Relaxed structures: Fm-3m Ar(100) on Fm-3m MgO(100)

5 cells of Ar(100) on 8 of MgO(100), with [031] along [001]; the film is strained by +2.3% and +2.3% in the plane and −3.2% along its normal. The learned potential PET-MAD placed the film on the substrate, for up to three pairs of terminations. DFT then relaxed up to 6 Å on each side of the interface, with the rest of the substrate held and the rest of the film rigid, and the same atoms of each slab alone.

The interface (Ar35Mg72O72), relaxed in r2SCAN+rVV10:
179
Lattice="5.9181 5.9181 0 -5.9181 5.9181 0 0 0 50.4" pbc="T T F"
O 1.477 1.479 7.359
Mg -0.003 2.959 7.375
Mg 2.956 2.959 7.375
O -1.482 4.438 7.359
O 1.477 4.438 7.359
O 4.436 4.438 7.359
Mg -2.962 5.918 7.375
Mg -0.003 5.918 7.375
Mg 2.956 5.918 7.375
Mg 5.915 5.918 7.375
O -1.482 7.397 7.359
O 1.477 7.398 7.359
O 4.436 7.397 7.359
Mg -0.003 8.877 7.375
Mg 2.956 8.877 7.375
O 1.477 10.357 7.359
Mg 1.477 1.479 9.463
O -0.003 2.958 9.482
O 2.956 2.959 9.482
Mg -1.482 4.439 9.463
Mg 1.477 4.439 9.463
Mg 4.436 4.439 9.463
O -2.962 5.918 9.482
O -0.003 5.918 9.482
O 2.956 5.918 9.482
O 5.915 5.918 9.482
Mg -1.482 7.397 9.463
Mg 1.477 7.397 9.463
Mg 4.436 7.397 9.463
O -0.003 8.877 9.482
O 2.956 8.877 9.482
Mg 1.477 10.357 9.463
O 1.478 1.479 11.575
Mg -0.002 2.959 11.557
Mg 2.957 2.959 11.557
O -1.481 4.438 11.575
O 1.478 4.438 11.575
O 4.437 4.438 11.575
Mg -2.961 5.918 11.557
Mg -0.002 5.918 11.557
Mg 2.957 5.918 11.557
Mg 5.916 5.918 11.557
O -1.481 7.397 11.575
O 1.478 7.397 11.575
O 4.437 7.397 11.575
Mg -0.002 8.877 11.557
Mg 2.957 8.877 11.557
O 1.478 10.356 11.575
O 0 0 13.657
Mg -1.48 1.48 13.657
Mg 1.48 1.48 13.657
O -2.959 2.959 13.657
O 0 2.959 13.657
O 2.959 2.959 13.657
Mg -4.439 4.439 13.657
Mg -1.48 4.439 13.657
Mg 1.479 4.439 13.657
Mg 4.439 4.439 13.657
O -2.959 5.918 13.657
O 0 5.918 13.657
O 2.959 5.918 13.657
Mg -1.48 7.398 13.657
Mg 1.479 7.398 13.657
O 0 8.877 13.657
Mg 0 0 15.75
O -1.48 1.48 15.75
O 1.48 1.48 15.75
Mg -2.959 2.959 15.75
Mg 0 2.959 15.75
Mg 2.959 2.959 15.75
O -4.439 4.439 15.75
O -1.48 4.439 15.75
O 1.479 4.439 15.75
O 4.439 4.439 15.75
Mg -2.959 5.918 15.75
Mg 0 5.918 15.75
Mg 2.959 5.918 15.75
O -1.48 7.398 15.75
O 1.479 7.398 15.75
Mg 0 8.877 15.75
O 0 0 17.842
Mg -1.48 1.48 17.842
Mg 1.48 1.48 17.842
O -2.959 2.959 17.842
O 0 2.959 17.842
O 2.959 2.959 17.842
Mg -4.439 4.439 17.842
Mg -1.48 4.439 17.842
Mg 1.479 4.439 17.842
Mg 4.439 4.439 17.842
O -2.959 5.918 17.842
O 0 5.918 17.842
O 2.959 5.918 17.842
Mg -1.48 7.398 17.842
Mg 1.479 7.398 17.842
O 0 8.877 17.842
Mg 0 0 19.943
O -1.479 1.48 19.943
O 1.48 1.48 19.943
Mg -2.958 2.959 19.944
Mg 0 2.959 19.944
Mg 2.959 2.959 19.944
O -4.438 4.439 19.942
O -1.479 4.439 19.943
O 1.48 4.438 19.944
O 4.439 4.438 19.943
Mg -2.958 5.918 19.944
Mg 0.001 5.918 19.944
Mg 2.959 5.918 19.944
O -1.479 7.397 19.943
O 1.48 7.397 19.943
Mg 0 8.877 19.943
O 0 0 22.039
Mg -1.479 1.48 22.05
Mg 1.48 1.48 22.05
O -2.957 2.959 22.041
O 0.001 2.96 22.044
O 2.959 2.959 22.042
Mg -4.438 4.439 22.047
Mg 4.439 4.438 22.049
O -2.958 5.918 22.04
O 0.002 5.917 22.044
O 2.96 5.917 22.043
Mg -1.478 7.397 22.049
Mg 1.481 7.397 22.049
O 0.001 8.876 22.039
Mg -1.478 4.438 22.05
Mg 1.48 4.438 22.052
Mg -2.958 2.959 24.128
Mg 0.001 2.958 24.136
Mg -5.917 5.917 24.125
Mg -2.958 5.918 24.126
Mg 0.002 5.918 24.135
Mg 2.961 5.918 24.132
Mg -2.957 8.876 24.132
Mg 0.002 8.876 24.124
O -1.479 1.478 24.168
O -4.439 4.44 24.16
O -1.481 4.439 24.173
O 1.482 4.438 24.176
O -4.438 7.396 24.17
O -1.477 7.397 24.165
O 1.482 7.4 24.169
O -1.477 10.354 24.166
Ar -0.385 2.871 27.326
Ar 3.695 5.711 27.314
Ar 0.223 6.373 27.297
Ar -2.861 8.069 27.337
Ar 2.071 9.71 27.418
Ar -5.245 6.406 29.81
Ar -0.506 8.857 29.949
Ar 1.784 4.154 30.019
Ar -1.754 5.292 30.034
Ar 3.049 7.673 30.132
Ar -0.53 2.933 32.554
Ar -4.081 4.117 32.554
Ar 4.204 5.3 32.554
Ar 0.653 6.484 32.554
Ar -2.898 7.667 32.554
Ar 1.837 4.117 35.058
Ar -1.714 5.3 35.058
Ar -5.265 6.484 35.058
Ar 3.021 7.667 35.058
Ar -0.53 8.851 35.058
Ar -0.53 2.933 37.562
Ar -4.081 4.117 37.562
Ar 4.204 5.3 37.562
Ar 0.653 6.484 37.562
Ar -2.898 7.667 37.562
Ar 1.818 4.108 40.196
Ar -1.733 5.292 40.196
Ar -5.284 6.476 40.196
Ar 3.001 7.659 40.196
Ar -0.55 8.843 40.196
Ar -0.563 2.929 42.866
Ar 4.171 5.296 42.866
Ar 0.621 6.48 42.866
Ar -2.93 7.663 42.866
Ar 1.804 10.031 42.866

The strained slab of Fm-3m Ar(100) alone (Ar35), relaxed in r2SCAN+rVV10:
35
Lattice="5.9181 5.9181 0 -5.9181 5.9181 0 0 0 28.8" pbc="T T F"
Ar -0.535 2.949 6.591
Ar -4.085 4.133 6.591
Ar 4.2 5.316 6.591
Ar 0.649 6.5 6.591
Ar -2.902 7.684 6.591
Ar 1.846 4.129 9.262
Ar -1.705 5.312 9.262
Ar -5.255 6.496 9.262
Ar 3.03 7.68 9.262
Ar -0.521 8.863 9.262
Ar -0.501 2.953 11.897
Ar -4.052 4.136 11.897
Ar 4.233 5.32 11.897
Ar 0.682 6.503 11.897
Ar -2.869 7.687 11.897
Ar 1.866 4.136 14.401
Ar -1.685 5.32 14.401
Ar -5.236 6.503 14.401
Ar 3.05 7.687 14.401
Ar -0.501 8.871 14.401
Ar -0.501 2.953 16.905
Ar -4.052 4.136 16.905
Ar 4.233 5.32 16.905
Ar 0.682 6.503 16.905
Ar -2.869 7.687 16.905
Ar 1.847 4.128 19.539
Ar -1.704 5.312 19.539
Ar -5.255 6.495 19.539
Ar 3.03 7.679 19.539
Ar -0.521 8.863 19.539
Ar -0.534 2.948 22.209
Ar -4.085 4.132 22.209
Ar 4.2 5.316 22.209
Ar 0.65 6.499 22.209
Ar -2.901 7.683 22.209
